Relaxed point defects in AlTiN2 (R-3m)

Each is one defect in a periodic cell, named by the atoms that it adds and removes. Nearby atoms may have rearranged, and its site needn't be the most stable one. Unless it was free, the lattice is the bulk crystal's, which may come from another functional.

Ru in place of one Al atom (Al24N50RuTi25), relaxed in r2SCAN:
100
Lattice="-7.2647 -4.1943 4.8772 0 8.3885 4.8772 -7.2647 4.1943 -4.8772" pbc="T T T"
Ti -8.7 3.366 -2.485
Ti -5.829 3.366 -2.485
Ti -7.265 5.852 -2.485
N -7.265 4.194 -1.159
N -11.619 1.68 -1.13
N -8.712 1.685 -1.149
N -5.817 1.685 -1.149
N -2.91 1.68 -1.13
N -10.162 4.196 -1.149
N -4.368 4.196 -1.149
N -8.714 6.703 -1.149
N -5.815 6.703 -1.149
N -7.265 9.222 -1.13
Al -11.589 0 0
Al -8.715 0 0
Al -5.814 0 0
Al -2.94 0 0
Ru 0 0 0
Al -10.159 2.523 -0.009
Al -7.265 2.522 -0.017
Al -4.37 2.523 -0.009
Al -1.47 2.546 0
Al -8.713 5.03 -0.017
Al -5.816 5.03 -0.017
Al -2.907 5.035 0
Al -7.265 7.536 -0.009
Al -4.358 7.548 0
Al -5.794 10.036 0
N -10.154 0.843 1.127
N -7.265 0.838 1.124
N -4.375 0.843 1.127
N -11.612 3.368 1.127
N -8.709 3.36 1.117
N -5.82 3.36 1.117
N -2.918 3.368 1.127
N -10.171 5.872 1.124
N -7.265 5.862 1.117
N -4.358 5.872 1.124
N -8.722 8.372 1.127
N -5.807 8.372 1.127
N -12.991 0.888 1.15
N -1.538 0.888 1.15
N -7.265 10.807 1.15
Ti -10.168 -0.834 2.439
Ti -7.265 -0.792 2.432
Ti -4.361 -0.834 2.439
Ti -11.583 1.701 2.446
Ti -8.709 1.692 2.439
Ti -5.82 1.692 2.439
Ti -2.946 1.701 2.446
Ti -13.071 4.194 2.439
Ti -10.154 4.194 2.439
Ti -7.265 4.194 2.439
Ti -4.376 4.194 2.439
Ti -1.458 4.194 2.439
Ti -11.583 6.687 2.432
Ti -8.709 6.696 2.439
Ti -5.82 6.696 2.439
Ti -2.946 6.687 2.432
Ti -10.168 9.223 2.439
Ti -7.265 9.18 2.446
Ti -4.361 9.223 2.439
N -7.265 -2.418 3.727
N -8.722 0.016 3.75
N -5.807 0.016 3.75
N -11.612 5.021 3.75
N -2.918 5.021 3.75
N -12.991 7.501 3.727
N -10.154 7.546 3.75
N -4.375 7.546 3.75
N -1.538 7.501 3.727
N -10.171 2.516 3.753
N -7.265 2.527 3.76
N -4.358 2.516 3.753
N -8.709 5.028 3.76
N -5.82 5.028 3.76
N -7.265 7.55 3.753
Al -5.794 -1.648 4.877
Al -4.358 0.841 4.877
Al -7.265 0.852 4.886
Al -8.713 3.358 4.894
Al -5.816 3.358 4.894
Al -2.907 3.354 4.877
Al -1.47 5.842 4.877
Al -10.159 5.865 4.886
Al -7.265 5.867 4.894
Al -4.37 5.865 4.886
N -7.265 -0.834 6.007
N -8.714 1.686 6.026
N -5.815 1.686 6.026
N -10.162 4.193 6.026
N -7.265 4.194 6.036
N -4.368 4.193 6.026
N -11.619 6.708 6.007
N -8.712 6.704 6.026
N -5.817 6.704 6.026
N -2.91 6.708 6.007
Ti -7.265 2.537 7.363
Ti -8.7 5.023 7.363
Ti -5.829 5.023 7.363

Ru in place of one Ti atom (Al25N50RuTi24), relaxed in r2SCAN:
100
Lattice="-7.2647 -4.1943 4.8772 0 8.3885 4.8772 -7.2647 4.1943 -4.8772" pbc="T T T"
Ti -8.724 3.352 -2.445
Ti -5.805 3.352 -2.445
Ti -7.265 5.879 -2.445
N -7.265 4.194 -1.158
N -11.623 1.678 -1.122
N -8.719 1.674 -1.139
N -5.81 1.674 -1.139
N -2.906 1.678 -1.122
N -10.175 4.195 -1.139
N -4.355 4.195 -1.139
N -8.72 6.714 -1.139
N -5.809 6.714 -1.139
N -7.265 9.227 -1.122
Al -11.624 0 0
Al -8.717 0 0
Al -5.813 0 0
Al -2.906 0 0
Al 0 0 0
Al -10.176 2.514 -0.008
Al -7.265 2.518 -0.016
Al -4.354 2.514 -0.008
Al -1.453 2.516 0
Al -8.716 5.032 -0.016
Al -5.813 5.032 -0.016
Al -2.906 5.034 0
Al -4.358 7.549 0
Al -7.265 7.556 -0.008
Al -5.812 10.067 0
N -13.075 0.84 1.13
N -10.162 0.843 1.137
N -7.265 0.847 1.128
N -4.367 0.843 1.137
N -1.454 0.84 1.13
N -11.616 3.361 1.137
N -8.715 3.357 1.093
N -5.814 3.357 1.093
N -2.914 3.361 1.137
N -10.164 5.868 1.128
N -7.265 5.87 1.093
N -4.366 5.868 1.128
N -8.718 8.379 1.137
N -5.811 8.379 1.137
N -7.265 10.904 1.13
Ti -10.177 -0.85 2.439
Ti -7.265 -0.827 2.443
Ti -4.352 -0.85 2.439
Ti -11.614 1.683 2.434
Ti -8.702 1.706 2.439
Ti -5.828 1.706 2.439
Ti -2.916 1.683 2.434
Ti -13.089 4.194 2.439
Ti -10.138 4.194 2.439
Ru -7.265 4.194 2.439
Ti -4.391 4.194 2.439
Ti -1.44 4.194 2.439
Ti -11.614 6.705 2.443
Ti -8.702 6.683 2.439
Ti -5.828 6.683 2.439
Ti -2.916 6.705 2.443
Ti -10.177 9.238 2.439
Ti -7.265 9.216 2.434
Ti -4.352 9.238 2.439
N -7.265 -2.515 3.747
N -8.718 0.009 3.74
N -5.811 0.009 3.74
N -10.164 2.521 3.749
N -4.366 2.521 3.749
N -11.616 5.028 3.74
N -2.914 5.028 3.74
N -13.075 7.549 3.747
N -10.162 7.546 3.74
N -7.265 7.542 3.749
N -4.367 7.546 3.74
N -1.454 7.549 3.747
N -7.265 2.519 3.784
N -8.715 5.032 3.784
N -5.814 5.032 3.784
Al -5.812 -1.678 4.877
Al -7.265 0.833 4.886
Al -4.358 0.84 4.877
Al -8.716 3.356 4.893
Al -5.813 3.356 4.893
Al -2.906 3.355 4.877
Al -10.176 5.875 4.886
Al -7.265 5.87 4.893
Al -4.354 5.875 4.886
Al -1.453 5.872 4.877
N -7.265 -0.839 6
N -8.72 1.675 6.016
N -5.809 1.675 6.016
N -10.175 4.194 6.016
N -7.265 4.194 6.035
N -4.355 4.194 6.016
N -11.623 6.711 6
N -8.719 6.715 6.016
N -5.81 6.715 6.016
N -2.906 6.711 6
Ti -7.265 2.509 7.322
Ti -8.724 5.037 7.322
Ti -5.805 5.037 7.322

Ru in place of one N atom (Al25N49RuTi25), relaxed in r2SCAN:
100
Lattice="-7.2647 -4.1943 4.8772 0 8.3885 4.8772 -7.2647 4.1943 -4.8772" pbc="T T T"
Al -7.265 4.194 -4.845
Ti -8.706 3.362 -2.394
Ti -5.824 3.362 -2.394
Ti -7.265 5.858 -2.394
N -8.763 1.572 -1.162
N -5.766 1.572 -1.162
N -10.285 4.207 -1.162
N -4.244 4.207 -1.162
N -8.786 6.803 -1.162
N -5.743 6.803 -1.162
N -11.634 1.672 -1.124
N -2.896 1.672 -1.124
N -7.265 9.239 -1.124
Ru -7.265 4.194 -0.472
Al -7.265 2.057 -0.072
Al -9.116 5.263 -0.072
Al -5.414 5.263 -0.072
Al -11.638 -0.006 0.012
Al -2.891 -0.006 0.012
Al -13.089 2.507 0.012
Al -10.177 2.513 -0.014
Al -4.352 2.513 -0.014
Al -1.441 2.507 0.012
Al -7.265 7.557 -0.014
Al -8.715 10.082 0.012
Al -5.814 10.082 0.012
N -10.167 0.821 1.12
N -4.363 0.821 1.12
N -8.741 3.342 1.105
N -5.788 3.342 1.105
N -11.637 3.368 1.12
N -2.892 3.368 1.12
N -7.265 5.899 1.105
N -8.735 8.394 1.12
N -5.794 8.394 1.12
N -7.265 0.722 1.15
N -13.074 0.84 1.168
N -1.456 0.84 1.168
N -10.272 5.931 1.15
N -4.257 5.931 1.15
N -7.265 10.902 1.168
Ti -10.148 -0.859 2.438
Ti -4.381 -0.859 2.438
Ti -11.556 1.717 2.394
Ti -8.713 1.697 2.422
Ti -5.817 1.697 2.422
Ti -2.974 1.717 2.394
Ti -13.083 4.223 2.438
Ti -10.151 4.189 2.422
Ti -7.265 4.194 2.358
Ti -4.378 4.189 2.422
Ti -1.447 4.223 2.438
Ti -8.703 6.697 2.422
Ti -5.826 6.697 2.422
Ti -7.265 9.149 2.394
Ti -10.199 9.218 2.438
Ti -4.33 9.218 2.438
Ti -7.265 -0.876 2.452
Ti -11.656 6.729 2.452
Ti -2.874 6.729 2.452
N -8.689 -0.005 3.738
N -5.84 -0.005 3.738
N -10.144 2.532 3.74
N -7.265 2.524 3.72
N -4.385 2.532 3.74
N -8.711 5.029 3.72
N -5.819 5.029 3.72
N -11.614 5.061 3.738
N -2.916 5.061 3.738
N -10.189 7.527 3.738
N -7.265 7.519 3.74
N -4.34 7.527 3.738
N -7.265 -2.528 3.773
N -13.086 7.555 3.773
N -1.443 7.555 3.773
Al -10.066 0.841 4.868
Al -7.265 0.844 4.867
Al -4.463 0.841 4.868
Al -11.57 3.445 4.868
Al -8.698 3.367 4.859
Al -5.832 3.367 4.859
Al -2.96 3.445 4.868
Al -7.265 5.849 4.859
Al -10.166 5.87 4.867
Al -4.363 5.87 4.867
Al -8.768 8.297 4.868
Al -5.761 8.297 4.868
N -7.265 -0.833 6.025
N -8.694 1.692 5.998
N -5.835 1.692 5.998
N -10.147 4.207 5.998
N -7.265 4.194 5.994
N -4.383 4.207 5.998
N -11.619 6.708 6.025
N -8.717 6.684 5.998
N -5.813 6.684 5.998
N -2.911 6.708 6.025
Ti -7.265 2.534 7.319
Ti -8.703 5.025 7.319
Ti -5.827 5.025 7.319
